Relaxed structures: I4/mmm Pt2Si(100) on Fm-3m MgO(100)

3 cells of Pt2Si(100) on 8 of MgO(100), with [001] along [011]; the film is strained by +0.2% and −0.6% in the plane and +0.4% along its normal. The learned potential PET-MAD placed the film on the substrate, for up to three pairs of terminations. DFT then relaxed up to 6 Å on each side of the interface, with the rest of the substrate held and the rest of the film rigid, and the same atoms of each slab alone.

The interface (72 Mg, 72 O, 36 Pt and 18 Si atoms), relaxed in r2SCAN+rVV10:
198
Lattice="5.9181 0 0 0 11.8363 0 0 0 43.2" pbc="T T F"
Mg 2.956 0 6.881
Mg 5.915 0 6.881
O 1.477 1.479 6.865
O 4.436 1.479 6.865
Mg 2.956 2.959 6.881
Mg 5.915 2.959 6.881
O 1.477 4.438 6.865
O 4.436 4.438 6.865
Mg 2.956 5.918 6.881
Mg 5.915 5.918 6.881
O 1.477 7.397 6.865
O 4.436 7.397 6.865
Mg 2.956 8.877 6.881
Mg 5.915 8.877 6.881
O 1.477 10.357 6.865
O 4.436 10.357 6.865
O 2.956 0 8.988
O 5.915 0 8.988
Mg 1.477 1.479 8.97
Mg 4.436 1.479 8.97
O 2.956 2.959 8.988
O 5.915 2.959 8.988
Mg 1.477 4.439 8.97
Mg 4.436 4.439 8.97
O 2.956 5.918 8.988
O 5.915 5.918 8.988
Mg 1.477 7.397 8.97
Mg 4.436 7.397 8.97
O 2.956 8.877 8.988
O 5.915 8.877 8.988
Mg 1.477 10.357 8.97
Mg 4.436 10.357 8.97
Mg 2.957 0 11.064
Mg 5.916 0 11.064
O 1.478 1.479 11.082
O 4.437 1.479 11.082
Mg 2.957 2.959 11.064
Mg 5.916 2.959 11.064
O 1.478 4.438 11.082
O 4.437 4.438 11.082
Mg 2.957 5.918 11.064
Mg 5.916 5.918 11.064
O 1.478 7.397 11.082
O 4.437 7.397 11.082
Mg 2.957 8.877 11.064
Mg 5.916 8.877 11.064
O 1.478 10.356 11.082
O 4.437 10.356 11.082
O 0 0 13.164
O 2.959 0 13.164
Mg 1.48 1.48 13.164
Mg 4.439 1.48 13.164
O 0 2.959 13.164
O 2.959 2.959 13.164
Mg 1.48 4.439 13.164
Mg 4.439 4.439 13.164
O 0 5.918 13.164
O 2.959 5.918 13.164
Mg 1.48 7.398 13.164
Mg 4.439 7.398 13.164
O 0 8.877 13.164
O 2.959 8.877 13.164
Mg 1.48 10.357 13.164
Mg 4.439 10.357 13.164
Mg 0 0 15.256
Mg 2.959 0 15.256
O 1.48 1.48 15.256
O 4.439 1.48 15.256
Mg 0 2.959 15.256
Mg 2.959 2.959 15.256
O 1.48 4.439 15.256
O 4.439 4.439 15.256
Mg 0 5.918 15.256
Mg 2.959 5.918 15.256
O 1.48 7.398 15.256
O 4.439 7.398 15.256
Mg 0 8.877 15.256
Mg 2.959 8.877 15.256
O 1.48 10.357 15.256
O 4.439 10.357 15.256
O 0 0 17.349
O 2.959 0 17.349
Mg 1.48 1.48 17.349
Mg 4.439 1.48 17.349
O 0 2.959 17.349
O 2.959 2.959 17.349
Mg 1.48 4.439 17.349
Mg 4.439 4.439 17.349
O 0 5.918 17.349
O 2.959 5.918 17.349
Mg 1.48 7.398 17.349
Mg 4.439 7.398 17.349
O 0 8.877 17.349
O 2.959 8.877 17.349
Mg 1.48 10.357 17.349
Mg 4.439 10.357 17.349
Mg 0.001 -0.001 19.448
Mg 2.959 -0.001 19.448
O 1.48 4.439 19.444
O 1.48 7.389 19.45
Mg 0.001 8.879 19.447
Mg 2.959 8.879 19.447
O 1.48 10.357 19.437
O 4.439 10.357 19.436
O 1.48 1.489 19.45
O 4.439 1.491 19.453
Mg 2.963 2.957 19.451
Mg 5.915 2.957 19.451
O 4.439 4.439 19.461
Mg 2.963 5.92 19.45
Mg 5.915 5.92 19.45
O 4.439 7.387 19.453
O 2.964 0.001 21.528
O 5.914 0.001 21.528
Mg 1.48 4.439 21.491
Mg 4.439 7.413 21.55
O 2.964 8.877 21.528
O 5.914 8.877 21.527
Mg 1.48 10.357 21.535
Mg 4.439 10.357 21.541
Mg 1.48 1.472 21.56
Mg 4.439 1.465 21.551
O 0.019 2.98 21.583
O 2.942 2.98 21.583
Mg 4.44 4.439 21.584
O 0.018 5.898 21.582
O 2.942 5.898 21.582
Mg 1.48 7.407 21.559
O 4.439 1.438 23.635
O 1.48 1.473 23.617
O 4.441 4.439 23.645
O 1.48 7.407 23.615
O 4.439 7.441 23.634
O 1.479 10.357 23.589
O 4.439 10.357 23.648
Mg 3.025 2.88 23.702
Mg 5.855 2.88 23.704
Mg 3.024 5.999 23.7
Mg 5.855 5.999 23.702
Mg 0.001 8.9 23.659
Mg 2.959 8.901 23.659
Mg 0 11.814 23.66
Mg 2.959 11.814 23.66
O 1.483 4.443 24.018
Si 1.489 4.447 25.755
Si 1.497 0.545 26.582
Pt 0.15 2.572 26.611
Pt 2.837 2.575 26.609
Pt 0.15 6.325 26.608
Pt 2.837 6.322 26.607
Si 1.497 8.353 26.585
Pt 0.121 10.367 26.607
Pt 2.873 10.367 26.605
Si 4.456 10.367 28.441
Pt 3.008 0.529 28.526
Pt 5.903 0.529 28.526
Si 4.454 2.519 28.457
Si 4.454 6.379 28.455
Pt 3.008 8.369 28.526
Pt 5.902 8.369 28.526
Pt 0.01 4.449 28.565
Pt 2.981 4.45 28.565
Si 1.496 0.498 30.472
Pt 0.014 2.472 30.487
Pt 2.978 2.472 30.488
Si 1.496 4.449 30.473
Pt 0.014 6.426 30.488
Pt 2.978 6.427 30.488
Si 1.496 8.4 30.472
Pt 0.01 10.367 30.469
Pt 2.983 10.367 30.468
Pt 0.023 0.503 32.454
Pt 2.969 0.504 32.453
Si 4.456 2.478 32.464
Pt 0.023 4.449 32.454
Pt 2.969 4.45 32.453
Si 4.456 6.423 32.464
Pt 0.023 8.394 32.454
Pt 2.969 8.395 32.453
Si 4.456 10.369 32.464
Pt 0.033 2.476 34.398
Pt 2.96 2.475 34.397
Pt 0.033 6.421 34.398
Pt 2.96 6.421 34.397
Pt 0.033 10.367 34.398
Pt 2.96 10.366 34.397
Si 1.498 0.504 34.517
Si 1.498 4.449 34.517
Si 1.498 8.395 34.517
Pt 3.06 0.501 36.34
Pt 5.861 0.502 36.341
Pt 3.06 4.446 36.34
Pt 5.861 4.448 36.341
Pt 3.06 8.392 36.34
Pt 5.861 8.393 36.341
Si 4.459 2.476 36.423
Si 4.459 6.422 36.423
Si 4.459 10.367 36.423

The strained slab of I4/mmm Pt2Si(100) alone (36 Pt and 18 Si atoms), relaxed in r2SCAN+rVV10:
54
Lattice="5.9181 0 0 0 11.8363 0 0 0 23.04" pbc="T T F"
Si 1.504 0.515 6.531
Si 1.504 4.461 6.531
Si 1.504 8.406 6.531
Pt 0.133 2.488 6.655
Pt 2.875 2.488 6.655
Pt 0.133 6.433 6.655
Pt 2.875 6.433 6.655
Pt 0.133 10.379 6.655
Pt 2.875 10.379 6.655
Si 4.463 2.488 8.486
Si 4.463 6.433 8.486
Si 4.463 10.379 8.486
Pt 0.005 0.515 8.581
Pt 3.003 0.515 8.581
Pt 0.005 4.461 8.581
Pt 3.003 4.461 8.581
Pt 0.005 8.406 8.581
Pt 3.003 8.406 8.581
Si 1.503 0.515 10.521
Pt 0.02 2.488 10.528
Pt 2.987 2.488 10.527
Si 1.503 4.46 10.521
Pt 0.02 6.433 10.528
Pt 2.987 6.433 10.527
Si 1.503 8.406 10.521
Pt 0.02 10.378 10.528
Pt 2.987 10.379 10.527
Pt 0.03 0.515 12.502
Pt 2.976 0.515 12.501
Si 4.463 2.489 12.511
Pt 0.03 4.46 12.502
Pt 2.976 4.461 12.501
Si 4.463 6.435 12.511
Pt 0.03 8.405 12.502
Pt 2.976 8.406 12.501
Si 4.463 10.38 12.511
Pt 0.039 2.487 14.445
Pt 2.966 2.487 14.445
Pt 0.039 6.432 14.445
Pt 2.966 6.432 14.445
Pt 0.039 10.378 14.445
Pt 2.966 10.377 14.445
Si 1.505 0.515 14.565
Si 1.505 4.461 14.565
Si 1.505 8.406 14.565
Pt 3.067 0.512 16.388
Pt 5.868 0.514 16.389
Pt 3.067 4.457 16.388
Pt 5.868 4.459 16.389
Pt 3.067 8.403 16.388
Pt 5.868 8.405 16.389
Si 4.465 2.487 16.471
Si 4.465 6.433 16.471
Si 4.465 10.378 16.471
